Relaxed surfaces of Se7Ta12W4In (P4mm)

Miller indices refer to the conventional cell with roughly a = 6.7 Å, c = 9.8 Å. A slab's termination, or an adsorbate's site, needn't be the most stable one. Unless it was free, the lattice is the bulk crystal's, which may come from another functional.

A (001) slab (2 In, 14 Se, 24 Ta and 8 W atoms), relaxed in r2SCAN+rVV10 with the first 24 atoms held:
48
Lattice="6.6732 0 0 0 6.6732 0 0 0 32.3469" pbc="T T F"
W 0 0 11.809
W 3.337 0 11.805
W 0 3.337 11.805
W 3.337 3.337 11.835
Ta 1.68 1.68 13.348
Ta 4.993 1.68 13.348
Ta 1.68 4.993 13.348
Ta 4.993 4.993 13.348
Se 3.337 0 14.604
Se 0 3.337 14.604
Se 3.337 3.337 14.632
In 0 0 15.073
Se 1.688 1.688 17.274
Se 4.985 1.688 17.274
Se 1.688 4.985 17.274
Se 4.985 4.985 17.274
Ta 0 0 18.334
Ta 3.337 0 18.457
Ta 0 3.337 18.457
Ta 3.337 3.337 18.592
Ta 1.654 1.654 20.126
Ta 5.019 1.654 20.126
Ta 1.654 5.019 20.126
Ta 5.019 5.019 20.126
Se 1.67 1.67 7.436
Se 5.003 1.67 7.436
Se 1.67 5.003 7.436
Se 5.003 5.003 7.436
Ta 0 0 8.636
Ta 3.337 0 8.672
Ta 0 3.337 8.672
Ta 3.337 3.337 8.703
Ta 1.664 1.664 10.295
Ta 5.01 1.664 10.295
Ta 1.664 5.01 10.295
Ta 5.01 5.01 10.295
W 0 0 21.629
W 3.337 0 21.628
W 0 3.337 21.628
W 3.337 3.337 21.677
Ta 1.677 1.677 23.17
Ta 4.996 1.677 23.17
Ta 1.677 4.996 23.17
Ta 4.996 4.996 23.17
Se 3.337 0 24.403
Se 0 3.337 24.403
Se 3.337 3.337 24.514
In 0 0 24.913

A (001) slab (4 In, 28 Se, 48 Ta and 16 W atoms), relaxed in r2SCAN+rVV10 with the first 56 atoms held:
96
Lattice="6.6732 0 0 0 13.3464 0 0 0 34.5483" pbc="T T F"
Ta 1.654 1.654 12.504
Ta 5.019 1.654 12.504
Ta 1.654 5.019 12.504
Ta 5.019 5.019 12.504
Ta 1.654 8.327 12.504
Ta 5.019 8.327 12.504
Ta 1.654 11.693 12.504
Ta 5.019 11.693 12.504
W 0 0 14.01
W 3.337 0 14.006
W 0 3.337 14.006
W 3.337 3.337 14.036
W 0 6.673 14.01
W 3.337 6.673 14.006
W 0 10.01 14.006
W 3.337 10.01 14.036
Ta 1.68 1.68 15.549
Ta 4.993 1.68 15.549
Ta 1.68 4.993 15.549
Ta 4.993 4.993 15.549
Ta 1.68 8.353 15.549
Ta 4.993 8.353 15.549
Ta 1.68 11.666 15.549
Ta 4.993 11.666 15.549
Se 3.337 0 16.805
Se 0 3.337 16.805
Se 3.337 3.337 16.833
Se 3.337 6.673 16.805
Se 0 10.01 16.805
Se 3.337 10.01 16.833
In 0 0 17.274
In 0 6.673 17.274
Se 1.688 1.688 19.475
Se 4.985 1.688 19.475
Se 1.688 4.985 19.475
Se 4.985 4.985 19.475
Se 1.688 8.361 19.475
Se 4.985 8.361 19.475
Se 1.688 11.658 19.475
Se 4.985 11.658 19.475
Ta 0 0 20.535
Ta 0 6.673 20.535
Ta 3.337 0 20.658
Ta 0 3.337 20.658
Ta 3.337 6.673 20.658
Ta 0 10.01 20.658
Ta 3.337 3.337 20.793
Ta 3.337 10.01 20.793
Ta 1.654 1.654 22.328
Ta 5.019 1.654 22.328
Ta 1.654 5.019 22.328
Ta 5.019 5.019 22.328
Ta 1.654 8.327 22.328
Ta 5.019 8.327 22.328
Ta 1.654 11.693 22.328
Ta 5.019 11.693 22.328
In 0 0 7.575
Se 1.671 1.669 9.61
Se 5.002 1.669 9.61
Se 1.67 5.002 9.638
Se 5.003 5.002 9.638
Se 1.67 8.344 9.638
Se 5.003 8.344 9.638
Se 1.671 11.677 9.61
Se 5.002 11.677 9.61
Ta 0 0 10.804
Ta 0 6.673 10.818
Ta 3.337 0 10.857
Ta 0 3.319 10.868
Ta 3.337 6.673 10.874
Ta 0 10.027 10.868
Ta 3.337 3.346 10.958
Ta 3.337 10 10.958
W 0 0 23.826
W 3.337 0 23.81
W 0 3.332 23.829
W 0 6.673 23.838
W 3.337 6.673 23.841
W 0 10.015 23.829
W 3.337 3.334 23.875
W 3.337 10.012 23.875
Ta 1.659 1.632 25.338
Ta 5.014 1.632 25.338
Ta 1.659 11.714 25.338
Ta 5.014 11.714 25.338
Ta 1.667 4.975 25.389
Ta 5.006 4.975 25.389
Ta 1.667 8.372 25.389
Ta 5.006 8.372 25.389
Se 3.337 0 26.598
Se 0 3.2 26.612
Se 3.337 6.673 26.606
Se 0 10.147 26.612
Se 3.337 3.314 26.68
Se 3.337 10.032 26.68
In 0 6.673 27.081
